Crystal record: Hf2Rh2AsP (P-4m2)

This crystal was built from ZrRhAs (F-43m; itself a constructed crystal) by replacing 50% of the As by P in an ordered pattern, then replacing Zr by Hf.

The geometry is from r2SCAN (our DFT code, 500 eV cutoff) under symmetry constraints. Single-point runs followed with the hybrid HSE06 (VASP). Values from PBEsol (our DFT code) follow a separate relaxation.

Computing times, on virtual CPUs of a shared AMD EPYC server
Method | k-points | One run
r2SCAN (our DFT code) | 6×6×4 | 38 s on 1 CPU
PBEsol (our DFT code) | 6×6×4 | 18 s on 1 CPU
MS2 (GPAW) | 6×6×4 | not given
HSE06 (VASP) | 3×3×3 | not given
DD-RSH-CAM (our DFT code) | 3×3×3 | 49 s on 1 CPU
RPA@r2SCAN (VASP) | n/a | not given
PBEsol+DMFT (w2dynamics) | 10×10×8 | not given
One run is the wall time to compute the 6-atom cell from scratch, at fixed geometry with those k-points, plus any analysis of its bands, orbitals and charges, which differs between methods. One run of DD-RSH-CAM (our DFT code) leaves out the run for its permittivity. The RPA's time for a cell covers about twenty starts of its program, on the primitive cell and several k-meshes, which count as one run. DMFT's k-points and times are for primitive cells, which can have fewer atoms, and one run covers its bands and all the iterations of its loop.

The formation energy's elemental references include orthorhombic P.

Property | Method and value
Band gap (eV) | r2SCAN gives 0.96, HSE06 gives 1.29, PBEsol gives 0.69
Formation energy (eV/atom) | r2SCAN gives −1.089, PBEsol gives −0.987
Volume per atom (Å³) | r2SCAN gives 17.89, PBEsol gives 17.61
Bulk modulus (GPa) | PBEsol gives 173
Harmonic-mean electron mass (m_e) | r2SCAN gives 0.347, PBEsol gives 0.310
Harmonic-mean hole mass (m_e) | r2SCAN gives 0.27, PBEsol gives 0.29

In r2SCAN the gap is direct; the valence edge is mainly Hf d; the conduction edge is mainly Hf s, As s and P s. Local-orbital optB88-vdW in the program CP2K disagrees on the harmonic-mean electron mass, giving 0.159 m_e. Dynamical mean-field theory (PBEsol+DMFT in w2dynamics; U = 4.5 eV and J = 0.67 eV on Rh d; a static U of 2 eV on As p and 2 eV on P p) describes the paramagnet at 600 K. Such results depend on U and J, and a gap is typically 0.6 eV off. The paramagnet is an insulator, whose gap is set by a wide band with few states. It has a gap of about 0.7 eV and no large unscreened d moment.

At 0 K, r2SCAN finds no imaginary vibration at the zone centre. The RPA's numerical error is about 5 meV per atom in a crystal with a clear gap and 15 in one without, or at times three times that, so it doesn't resolve smaller differences. In RPA@r2SCAN (VASP), at the r2SCAN geometry, this crystal's formation energy from the elements is −0.995 eV/atom.

data_Hf2Rh2AsP
_symmetry_space_group_name_H-M 'P-4m2'
_symmetry_Int_Tables_number 115
_cell_length_a 4.234
_cell_length_b 4.234
_cell_length_c 5.99
_cell_angle_alpha 90
_cell_angle_beta 90
_cell_angle_gamma 90
loop_
_atom_site_label
_atom_site_fract_x
_atom_site_fract_y
_atom_site_fract_z
P1 0 0 0.5
As1 0.5 0.5 0
Hf1 0 0 0
Hf2 0.5 0.5 0.5
Rh1 0.5 0 0.2553